Relaxed structures from a DFT study of these cases:
- an O dangling bond (backed by two Hf) with added H near the interface of amorphous HfO2 on monolayer WS2
- an O dangling bond (backed by two Hf) near the interface of amorphous HfO2 on monolayer WS2

They can include metastable forms and reference structures, such as a clean host or a free molecule. Learned potentials proposed many of the starting structures, and made any amorphous part.

A periodic cell (H9Hf46O96S32W16, charge -1), relaxed in r2SCAN+rVV10:
199
Lattice="12.6808 0 0 0 10.9819 0 0 0 19.6542" pbc="T T T"
S 1.343 1.44 1.538
S 4.495 1.446 1.54
S 7.666 1.442 1.516
S 10.86 1.446 1.541
S 6.081 4.18 1.524
S 9.274 4.164 1.524
S 12.447 4.17 1.53
S 1.35 6.924 1.518
S 4.491 6.942 1.546
S 7.667 6.927 1.5
S 10.857 6.913 1.489
S 2.935 9.69 1.525
S 6.083 9.691 1.541
S 9.269 9.703 1.515
S 12.455 9.686 1.491
S 2.918 4.18 1.559
W 10.868 8.753 3.042
W 2.918 0.527 3.11
W 6.088 0.531 3.1
W 9.256 0.534 3.082
W 12.44 0.512 3.091
W 1.337 3.262 3.119
W 4.51 3.27 3.11
W 7.675 3.272 3.08
W 10.857 3.274 3.105
W 2.925 6.016 3.107
W 6.093 6.019 3.082
W 9.259 6.014 3.057
W 12.441 6.012 3.076
W 1.346 8.757 3.071
W 4.509 8.767 3.103
W 7.675 8.757 3.067
S 9.257 4.199 4.646
S 7.686 6.935 4.632
S 10.835 6.929 4.606
S 9.277 9.65 4.594
S 12.44 9.646 4.619
S 1.317 1.421 4.666
S 4.506 1.44 4.676
S 7.674 1.448 4.656
S 10.834 1.426 4.658
S 2.932 4.188 4.683
S 6.104 4.197 4.653
S 12.433 4.202 4.667
S 1.337 6.934 4.653
S 4.521 6.933 4.663
S 2.915 9.668 4.661
S 6.107 9.674 4.662
H 8.954 10.09 6.769
H 11.216 7.409 7.047
O 2.45 2.011 7.242
H 9.052 3.391 7.225
O 12.131 7.473 7.349
O 11.883 10.64 7.289
O 12.023 2.564 7.363
H 6.306 5.45 7.42
O 9.139 10.781 7.412
O 6.729 6.316 7.532
Hf 10.707 1.164 7.643
O 1.567 4.738 7.632
O 3.621 6.588 7.626
O 5.296 3.849 7.795
O 4.277 9.773 7.804
O 8.943 2.77 7.965
O 1.878 9.754 7.975
Hf 3.074 0.499 8.335
O 5.134 1.072 8.256
Hf 3.57 4.703 8.291
Hf 1.008 2.834 8.371
O 10.97 4.97 8.379
O 7.531 8.979 8.387
Hf 12.626 9.245 8.422
Hf 0.07 5.796 8.59
Hf 3.235 8.194 8.631
Hf 6.571 2.573 8.675
Hf 5.954 10.178 8.833
O 1.288 7.477 9.064
O 7.453 0.658 9.268
O 0.967 1.092 9.32
Hf 7.178 7.05 9.293
O 10.639 8.756 9.29
O 10.463 0.642 9.527
O 9.075 6.405 9.497
Hf 9.049 9.996 9.468
O 2.945 3.164 9.598
O 7.447 4.372 9.568
O 5.257 8.059 9.563
Hf 9.579 4.406 9.683
O 0.555 4.239 9.932
O 3.666 5.525 10.175
O 3.101 0.167 10.334
O 12.162 6.547 10.446
O 0.395 9.651 10.378
O 5.895 2.534 10.528
O 11.086 3.167 10.634
O 8.103 8.464 10.746
O 3.037 8.283 10.761
O 5.709 10.553 10.761
Hf 10.208 7.433 10.938
O 8.511 2.653 11.059
O 6.433 6.173 11.1
Hf 1.101 0.492 11.21
Hf 0.896 7.886 11.209
Hf 4.582 6.957 11.312
O 8.765 10.974 11.334
Hf 10.25 1.556 11.374
O 10.257 5.346 11.438
Hf 6.997 1.035 11.456
Hf 2.91 3.965 11.461
H 9.988 9.22 11.518
Hf 6.818 4.138 11.57
Hf 12.164 4.668 11.677
Hf 3.993 10.178 11.868
O 1.5 5.433 11.978
O 1.759 2.271 12.113
O 12 0.728 12.246
O 11.758 8.155 12.231
O 4.853 4.193 12.304
O 5.17 8.588 12.493
O 2.033 10.227 12.515
Hf 8.358 9.287 12.654
O 4.559 0.633 13.034
O 9.285 7.39 12.989
O 6.843 2.414 13.076
O 8.174 4.67 13.051
O 1.591 7.857 13.065
O 3.788 6.486 13.174
O 7.117 10.813 13.188
O 9.798 1.678 13.36
O 12.295 3.554 13.405
O 2.762 4.001 13.698
O 12.228 6.113 13.721
O 9.963 9.821 13.669
Hf 1.79 6.043 14.02
Hf 11.067 7.927 14.095
Hf 11.174 0.334 14.199
Hf 1.321 2.569 14.171
O 6.032 5.923 14.231
Hf 8.533 3.015 14.307
Hf 5.061 7.735 14.339
Hf 4.636 4.446 14.448
Hf 8.066 6.287 14.399
O 7.196 8.286 14.388
Hf 1.621 9.42 14.416
Hf 5.922 0.861 14.454
O 12.271 9.557 14.635
O 1.726 0.518 14.705
O 3.58 9.082 14.869
O 4.799 2.483 15.15
Hf 11.572 4.76 15.218
O 10.009 6.175 15.152
O 12.459 1.742 15.407
O 0.945 4.525 15.367
O 1.387 7.505 15.416
O 10.185 3.257 15.508
O 7.835 4.527 15.54
O 3.429 5.772 15.514
O 7.533 1.771 15.559
O 5.733 10.287 15.7
O 10.194 0.537 15.892
O 9.891 8.71 15.966
O 2.285 2.57 16.143
O 5.275 7.78 16.368
O 11.995 6.531 16.455
O 7.87 6.92 16.506
O 5.306 4.478 16.636
Hf 7.125 8.883 16.567
O 1.669 9.647 16.688
Hf 1.302 0.697 16.754
Hf 3.93 9.483 16.873
Hf 11.235 2.073 17.093
Hf 4.257 2.441 17.115
Hf 10.178 7.099 17.15
O 11.841 4.071 17.214
O 8.089 10.507 17.243
O 3.37 0.507 17.329
Hf 1.247 3.961 17.328
Hf 7.208 5.063 17.347
Hf 0.846 7.707 17.28
Hf 10.271 10.165 17.427
O 12.088 0.11 17.476
Hf 7.767 1.546 17.527
Hf 3.822 5.957 17.471
O 3.1 7.885 17.832
O 1.644 5.901 17.894
O 5.825 1.56 17.951
O 11.63 8.445 17.978
O 0.576 2.196 18.062
O 3.273 3.973 18.09
O 7.834 3.432 18.174
O 5.698 9.37 18.164
O 9.755 1.278 18.263
O 9.18 5.644 18.268
O 8.988 8.478 18.335
O 5.688 6.114 18.542
H 9.553 4.838 18.642
H 5.914 10.22 18.574
H 5.842 6.99 18.919
H 8.838 8.261 19.259

A periodic cell (H9Hf46O96S32W16, net moment 1 μB), relaxed in r2SCAN+rVV10:
199
Lattice="12.6808 0 0 0 10.9819 0 0 0 19.6542" pbc="T T T"
S 1.362 1.347 1.523
S 7.676 1.348 1.49
S 4.508 1.353 1.527
S 10.878 1.353 1.515
S 2.934 4.089 1.547
S 6.09 4.091 1.505
S 9.289 4.079 1.496
S 12.469 4.083 1.508
S 1.368 6.836 1.508
S 7.68 6.838 1.485
S 10.876 6.825 1.471
S 4.5 6.852 1.54
S 2.951 9.598 1.518
S 6.096 9.593 1.53
S 9.284 9.602 1.5
S 12.475 9.592 1.478
W 9.276 5.925 3.037
W 10.887 8.66 3.027
W 2.933 0.435 3.099
W 6.103 0.438 3.083
W 9.269 0.443 3.055
W 12.457 0.42 3.072
W 1.353 3.171 3.103
W 4.525 3.178 3.096
W 7.69 3.181 3.052
W 10.873 3.187 3.074
W 2.937 5.923 3.099
W 6.108 5.926 3.068
W 12.457 5.921 3.06
W 1.362 8.667 3.064
W 4.523 8.676 3.096
W 7.688 8.664 3.055
S 10.845 1.343 4.625
S 7.691 1.36 4.63
S 6.125 4.101 4.634
S 9.273 4.106 4.618
S 12.445 4.11 4.644
S 1.348 6.842 4.644
S 7.704 6.84 4.615
S 10.852 6.836 4.592
S 9.294 9.561 4.574
S 12.453 9.56 4.608
S 1.33 1.331 4.652
S 4.524 1.348 4.662
S 2.946 4.094 4.671
S 4.537 6.838 4.652
S 2.931 9.577 4.654
S 6.124 9.585 4.651
H 8.946 10.081 6.688
H 11.194 7.445 7.027
O 2.44 2.03 7.235
H 8.935 3.423 7.152
O 12.005 2.573 7.342
O 11.852 10.661 7.276
O 9.087 10.769 7.347
H 6.253 5.436 7.409
O 12.086 7.521 7.387
Hf 10.662 1.191 7.523
O 6.672 6.306 7.534
O 1.551 4.756 7.614
O 3.602 6.617 7.626
O 5.283 3.876 7.78
O 4.272 9.788 7.822
O 8.871 2.83 7.921
O 1.872 9.775 7.968
Hf 3.059 0.518 8.334
O 5.125 1.095 8.265
Hf 3.553 4.725 8.274
O 10.968 4.999 8.332
Hf 0.99 2.845 8.351
Hf 12.62 9.293 8.423
O 7.526 8.957 8.497
Hf 0.068 5.82 8.569
Hf 3.225 8.212 8.643
Hf 6.542 2.597 8.667
Hf 5.942 10.2 8.847
O 1.271 7.5 9.063
O 7.444 0.68 9.253
O 0.996 1.112 9.322
Hf 7.158 7.008 9.266
O 10.377 0.74 9.413
O 9.089 6.46 9.425
O 10.675 8.866 9.43
Hf 9.05 10.056 9.414
O 2.937 3.198 9.586
Hf 9.562 4.428 9.602
O 7.418 4.46 9.557
O 5.26 8.065 9.578
O 0.541 4.256 9.906
O 3.683 5.551 10.161
O 3.122 0.175 10.335
O 0.446 9.682 10.369
O 5.885 2.561 10.527
O 12.159 6.541 10.452
O 11.056 3.216 10.573
O 3.029 8.284 10.778
O 5.744 10.555 10.779
O 8.425 8.551 10.88
O 8.465 2.682 10.998
Hf 10.188 7.369 10.956
O 6.476 6.241 11.13
Hf 1.109 0.525 11.221
Hf 0.866 7.916 11.185
Hf 10.218 1.59 11.287
Hf 4.589 6.968 11.321
O 8.804 10.949 11.32
Hf 7.019 1.07 11.441
Hf 2.923 3.99 11.447
O 10.218 5.355 11.388
Hf 6.821 4.175 11.565
Hf 12.159 4.671 11.64
Hf 3.997 10.193 11.871
O 11.899 0.69 12.026
O 1.492 5.428 11.971
O 1.763 2.318 12.099
O 11.636 8.259 12.143
O 4.861 4.27 12.296
O 5.197 8.61 12.503
O 2.044 10.24 12.528
Hf 8.274 9.332 12.786
O 4.553 0.659 13.024
O 8.181 4.695 13.045
O 9.277 7.417 13.016
O 6.838 2.453 13.057
O 1.505 7.873 13.055
O 3.752 6.552 13.177
O 7.115 10.888 13.206
O 9.817 1.743 13.294
O 12.289 3.568 13.389
O 9.982 9.869 13.517
O 2.776 4.04 13.693
O 12.187 6.152 13.673
H 0.764 0.644 13.796
Hf 1.783 6.062 14.004
Hf 11.24 0.418 14.09
Hf 11.055 7.961 14.074
Hf 1.323 2.637 14.171
O 6.022 5.968 14.225
Hf 8.532 3.031 14.289
Hf 8.057 6.302 14.404
Hf 5.036 7.767 14.353
O 7.184 8.336 14.412
Hf 1.606 9.401 14.419
Hf 5.883 0.907 14.469
Hf 4.638 4.484 14.461
O 12.26 9.604 14.584
O 1.867 0.535 14.755
O 3.556 9.097 14.872
O 4.772 2.517 15.153
Hf 11.557 4.791 15.2
O 9.997 6.178 15.15
O 0.937 4.564 15.344
O 12.504 1.768 15.44
O 1.367 7.522 15.408
O 7.517 1.808 15.545
O 10.193 3.268 15.482
O 7.827 4.543 15.527
O 3.426 5.815 15.507
O 5.688 10.313 15.685
O 10.247 0.547 15.794
O 9.925 8.714 15.869
O 2.274 2.611 16.157
O 11.984 6.552 16.443
O 5.247 7.808 16.389
O 7.857 6.943 16.488
O 5.298 4.51 16.622
Hf 7.086 8.904 16.602
O 1.631 9.676 16.679
Hf 1.281 0.741 16.806
Hf 3.9 9.525 16.879
Hf 11.22 2.105 17.068
Hf 4.235 2.485 17.125
Hf 10.162 7.126 17.12
O 8.087 10.549 17.121
O 11.832 4.097 17.189
Hf 1.233 4.001 17.329
Hf 7.208 5.082 17.341
Hf 0.821 7.737 17.278
Hf 10.262 10.201 17.331
O 3.341 0.543 17.359
O 12.072 0.151 17.484
Hf 7.739 1.57 17.513
Hf 3.814 6.006 17.47
O 3.073 7.927 17.833
O 5.8 1.578 17.943
O 1.629 5.939 17.882
O 11.591 8.48 17.942
O 0.568 2.242 18.086
O 3.263 4.024 18.087
O 9.73 1.279 18.194
O 7.835 3.45 18.157
O 8.929 8.536 18.242
O 5.663 9.46 18.162
O 9.172 5.677 18.25
O 5.687 6.111 18.532
H 5.846 10.337 18.535
H 9.551 4.89 18.66
H 5.853 6.922 19.028
H 8.816 8.399 19.188

A periodic cell (H9Hf46O96S32W16, charge +1), relaxed in r2SCAN+rVV10:
199
Lattice="12.6808 0 0 0 10.9819 0 0 0 19.6542" pbc="T T T"
S 1.373 1.391 1.516
S 4.522 1.396 1.524
S 7.688 1.391 1.492
S 10.886 1.396 1.516
S 2.948 4.133 1.545
S 6.105 4.131 1.509
S 9.3 4.118 1.502
S 12.477 4.123 1.507
S 1.379 6.878 1.506
S 4.513 6.899 1.542
S 7.692 6.877 1.487
S 10.885 6.863 1.471
S 2.964 9.639 1.514
S 6.108 9.637 1.527
S 9.296 9.646 1.496
S 12.487 9.633 1.474
W 9.287 5.965 3.041
W 10.898 8.702 3.022
W 2.945 0.478 3.092
W 6.115 0.48 3.083
W 9.28 0.484 3.056
W 12.467 0.462 3.066
W 1.364 3.214 3.098
W 4.538 3.22 3.095
W 7.702 3.221 3.058
W 10.885 3.226 3.079
W 2.949 5.967 3.097
W 6.12 5.968 3.069
W 12.469 5.963 3.058
W 1.374 8.709 3.061
W 4.536 8.721 3.095
W 7.7 8.706 3.053
S 1.34 1.371 4.641
S 7.703 1.399 4.633
S 10.858 1.377 4.629
S 6.135 4.144 4.636
S 9.286 4.146 4.624
S 12.459 4.153 4.642
S 1.36 6.885 4.64
S 4.548 6.882 4.649
S 7.714 6.883 4.616
S 10.866 6.881 4.592
S 9.306 9.6 4.569
S 12.465 9.601 4.603
S 4.534 1.389 4.658
S 2.959 4.137 4.669
S 2.941 9.623 4.652
S 6.137 9.627 4.651
H 9.008 10.091 6.677
H 11.326 7.444 6.949
O 2.435 1.962 7.219
H 9.015 3.397 7.153
O 12.059 2.558 7.315
O 11.916 10.62 7.324
H 6.275 5.429 7.407
O 12.168 7.5 7.421
O 9.155 10.763 7.353
Hf 10.736 1.162 7.536
O 1.564 4.742 7.628
O 6.644 6.315 7.565
O 3.6 6.637 7.575
O 5.306 3.869 7.755
O 4.296 9.739 7.84
O 8.932 2.82 7.933
O 1.906 9.724 8.041
O 5.145 1.068 8.236
Hf 3.585 4.752 8.219
Hf 3.1 0.465 8.31
Hf 1.038 2.832 8.315
O 11.046 4.925 8.397
O 7.549 8.962 8.466
Hf 12.659 9.265 8.498
Hf 6.566 2.594 8.639
Hf 0.096 5.811 8.585
Hf 3.265 8.158 8.711
Hf 5.981 10.201 8.81
O 1.302 7.464 9.149
O 7.485 0.683 9.224
O 0.942 1.102 9.307
Hf 7.166 7.042 9.269
O 10.453 0.716 9.442
O 9.089 6.406 9.41
Hf 9.086 10.052 9.404
O 3 3.184 9.527
O 10.697 8.845 9.455
O 7.426 4.401 9.552
Hf 9.56 4.376 9.617
O 5.252 8.055 9.633
O 0.722 4.228 10.041
O 3.579 5.629 10.081
O 3.109 0.126 10.314
O 12.106 6.5 10.434
O 5.914 2.538 10.505
O 0.497 9.642 10.48
O 11.126 3.192 10.579
O 8.4 8.532 10.84
O 5.801 10.575 10.754
O 3.046 8.267 10.909
O 8.548 2.664 10.993
Hf 10.153 7.335 10.951
Hf 1.107 0.525 11.149
O 6.508 6.229 11.104
Hf 10.294 1.567 11.314
Hf 2.711 4.043 11.321
Hf 0.853 7.796 11.25
O 8.855 10.927 11.305
Hf 7.105 1.094 11.413
O 10.183 5.313 11.412
Hf 4.593 6.815 11.412
Hf 6.772 4.176 11.541
Hf 12.118 4.679 11.66
Hf 4.112 10.059 11.745
O 1.43 5.618 11.97
O 1.757 2.277 12.105
O 11.598 8.203 12.145
O 12.013 0.752 12.206
O 4.772 4.483 12.164
O 5.311 8.535 12.472
O 2.16 10.391 12.654
Hf 8.194 9.294 12.758
O 6.768 2.463 13.008
O 8.116 4.689 13.035
O 9.218 7.39 12.992
O 4.476 0.47 13.061
O 1.463 7.973 13.117
O 7.107 10.909 13.168
H 2.406 0.155 13.277
O 9.757 1.706 13.288
O 3.707 6.626 13.281
O 12.274 3.602 13.376
O 9.896 9.827 13.518
O 2.696 4.09 13.609
O 12.159 6.179 13.724
Hf 1.726 6.102 14.045
Hf 10.978 7.956 14.075
Hf 11.111 0.372 14.152
Hf 1.282 2.641 14.165
O 5.967 6.005 14.225
Hf 8.48 3.03 14.275
Hf 5.828 0.88 14.434
Hf 4.555 4.538 14.43
Hf 8.012 6.29 14.409
Hf 5.043 7.851 14.386
O 7.192 8.34 14.439
Hf 1.526 9.398 14.54
O 12.184 9.604 14.572
O 1.73 0.547 14.703
O 3.501 9.083 14.919
O 4.718 2.533 15.063
Hf 11.51 4.8 15.229
O 9.962 6.206 15.156
O 12.417 1.749 15.349
O 0.888 4.561 15.347
O 7.468 1.793 15.508
O 10.142 3.277 15.455
O 7.785 4.537 15.515
O 1.288 7.517 15.475
O 3.317 5.745 15.552
O 5.679 10.251 15.63
O 10.132 0.552 15.826
O 9.895 8.726 15.908
O 2.23 2.619 16.112
O 5.217 7.787 16.421
O 11.934 6.51 16.535
O 7.822 6.929 16.498
O 5.251 4.502 16.582
Hf 7.064 8.893 16.636
O 1.573 9.671 16.715
Hf 1.255 0.743 16.758
Hf 3.866 9.507 16.912
Hf 11.181 2.087 17.05
Hf 4.208 2.493 17.061
O 11.791 4.065 17.185
Hf 10.111 7.123 17.151
O 8.045 10.542 17.166
O 3.31 0.542 17.297
Hf 1.197 3.994 17.326
Hf 7.164 5.068 17.339
O 12.029 0.139 17.423
Hf 0.762 7.711 17.356
Hf 10.215 10.194 17.388
Hf 7.713 1.57 17.48
Hf 3.767 5.983 17.491
O 3.022 7.91 17.849
O 5.765 1.568 17.864
O 1.587 5.915 17.933
O 0.534 2.216 18.038
O 11.54 8.48 17.989
O 3.226 3.99 18.071
O 9.706 1.287 18.205
O 7.788 3.437 18.151
O 5.623 9.495 18.159
O 9.123 5.655 18.25
O 8.87 8.52 18.271
O 5.641 6.044 18.54
H 5.804 10.38 18.513
H 9.496 4.88 18.686
H 5.807 6.782 19.139
H 8.734 8.37 19.212

A periodic cell (H9Hf46O96S32W16, charge -1), relaxed in r2SCAN+rVV10:
199
Lattice="12.6808 0 0 0 10.9819 0 0 0 19.6542" pbc="T T T"
S 1.354 1.317 1.526
S 4.498 1.322 1.531
S 7.667 1.317 1.491
S 10.869 1.322 1.515
S 6.079 4.062 1.507
S 9.28 4.051 1.496
S 12.461 4.054 1.512
S 1.36 6.806 1.516
S 4.49 6.82 1.544
S 7.671 6.808 1.488
S 10.87 6.795 1.476
S 2.941 9.566 1.525
S 6.084 9.561 1.534
S 9.274 9.567 1.505
S 12.467 9.56 1.484
S 2.923 4.059 1.553
W 9.268 5.895 3.04
W 10.878 8.63 3.033
W 2.924 0.405 3.105
W 6.093 0.408 3.086
W 9.259 0.412 3.055
W 12.448 0.39 3.075
W 1.343 3.14 3.107
W 4.515 3.148 3.1
W 7.681 3.151 3.052
W 10.864 3.158 3.074
W 2.928 5.893 3.106
W 6.099 5.896 3.071
W 12.448 5.891 3.067
W 1.351 8.637 3.073
W 4.513 8.644 3.103
W 7.678 8.633 3.06
S 7.683 1.331 4.63
S 10.835 1.314 4.622
S 6.117 4.071 4.637
S 9.264 4.076 4.619
S 12.434 4.078 4.649
S 7.696 6.809 4.619
S 10.843 6.806 4.6
S 9.285 9.531 4.576
S 12.443 9.534 4.617
S 1.321 1.301 4.658
S 4.515 1.318 4.667
S 2.936 4.062 4.677
S 1.338 6.812 4.653
S 4.53 6.806 4.659
S 2.922 9.547 4.662
S 6.115 9.555 4.656
H 8.907 10.053 6.689
H 8.881 3.444 7.148
H 11.156 7.468 7.108
O 2.393 1.995 7.254
O 11.858 10.652 7.304
O 9.071 10.753 7.329
O 11.994 2.564 7.352
H 6.243 5.434 7.408
O 12.069 7.532 7.415
Hf 10.655 1.174 7.499
O 6.669 6.303 7.517
O 1.539 4.743 7.62
O 3.589 6.62 7.603
O 5.27 3.873 7.769
O 4.261 9.779 7.815
O 8.826 2.849 7.914
O 1.867 9.767 7.977
O 5.102 1.092 8.264
Hf 3.543 4.73 8.275
O 10.956 4.998 8.315
Hf 3.041 0.502 8.36
Hf 0.971 2.825 8.393
O 7.522 8.946 8.492
Hf 12.626 9.292 8.478
Hf 0.061 5.812 8.571
Hf 3.224 8.201 8.649
Hf 6.524 2.594 8.678
Hf 5.934 10.189 8.833
O 1.28 7.48 9.063
O 7.41 0.681 9.237
Hf 7.153 6.983 9.267
O 10.3 0.767 9.371
O 0.954 1.122 9.396
O 9.098 6.482 9.411
O 10.674 8.897 9.447
Hf 9.026 10.061 9.414
O 2.926 3.224 9.578
Hf 9.551 4.446 9.592
O 7.397 4.51 9.554
O 5.262 8.049 9.565
O 0.526 4.259 9.921
O 3.699 5.573 10.148
O 3.102 0.166 10.343
O 12.144 6.541 10.44
O 0.509 9.647 10.407
O 5.846 2.579 10.527
O 11.026 3.227 10.568
O 3.039 8.289 10.786
O 5.739 10.519 10.763
O 8.432 8.56 10.886
O 8.399 2.696 10.966
Hf 10.19 7.384 10.961
O 6.486 6.262 11.153
Hf 0.888 7.867 11.212
Hf 1.029 0.533 11.324
Hf 10.154 1.599 11.25
Hf 4.595 6.979 11.332
O 8.738 10.967 11.309
O 10.206 5.367 11.385
Hf 6.941 1.069 11.461
Hf 2.918 4.014 11.455
Hf 6.82 4.186 11.57
Hf 12.146 4.671 11.655
O 11.724 0.511 11.848
Hf 3.983 10.212 11.868
O 1.828 2.337 12.047
O 1.49 5.482 11.956
O 11.653 8.251 12.135
O 4.864 4.285 12.297
O 5.175 8.621 12.524
O 2.08 10.308 12.592
Hf 8.302 9.362 12.793
O 4.665 0.718 12.928
O 8.192 4.712 13.041
O 9.296 7.439 13.021
O 6.848 2.48 13.062
O 1.53 7.917 13.075
O 3.759 6.539 13.182
O 7.144 10.908 13.241
O 9.845 1.794 13.264
H 0.432 1.024 13.35
O 12.314 3.567 13.375
O 10.008 9.897 13.5
O 2.766 4.042 13.687
O 12.205 6.162 13.674
Hf 11.317 0.491 14.024
Hf 1.777 6.079 14.014
Hf 11.081 8.003 14.065
Hf 1.363 2.506 14.161
O 6.035 5.965 14.235
Hf 8.553 3.051 14.28
Hf 4.624 4.49 14.449
Hf 8.077 6.318 14.401
Hf 5.036 7.758 14.367
O 7.192 8.348 14.415
Hf 5.894 0.927 14.48
Hf 1.632 9.482 14.461
O 12.285 9.662 14.547
O 1.976 0.521 14.89
O 3.567 9.066 14.914
O 10.021 6.184 15.144
O 4.774 2.525 15.158
Hf 11.588 4.787 15.196
O 0.954 4.582 15.358
O 1.35 7.547 15.42
O 7.528 1.83 15.532
O 12.541 1.771 15.451
O 10.214 3.271 15.474
O 7.859 4.559 15.528
O 3.444 5.841 15.514
O 5.678 10.339 15.693
O 10.3 0.555 15.753
O 9.96 8.716 15.843
O 2.313 2.631 16.185
O 5.28 7.818 16.404
O 11.997 6.531 16.476
O 7.88 6.955 16.484
O 5.317 4.515 16.629
Hf 7.105 8.917 16.588
O 1.659 9.666 16.747
Hf 1.34 0.736 16.835
Hf 3.918 9.532 16.905
Hf 11.259 2.098 17.058
Hf 4.25 2.492 17.142
Hf 10.179 7.132 17.107
O 8.109 10.569 17.068
O 11.844 4.09 17.191
Hf 1.248 4.008 17.324
Hf 7.225 5.093 17.333
Hf 0.836 7.733 17.29
Hf 10.294 10.219 17.281
O 3.377 0.55 17.449
O 12.095 0.155 17.495
Hf 7.769 1.584 17.494
Hf 3.837 6.006 17.48
O 5.838 1.585 17.948
O 1.657 5.941 17.9
O 3.117 7.922 17.865
O 11.602 8.487 17.934
O 0.588 2.258 18.101
O 3.294 4.033 18.113
O 9.748 1.278 18.175
O 7.858 3.464 18.154
O 8.936 8.561 18.214
O 5.701 9.488 18.169
O 9.19 5.694 18.259
O 5.716 6.128 18.545
H 5.874 10.383 18.502
H 9.574 4.89 18.629
H 5.88 6.976 18.975
H 8.83 8.459 19.165
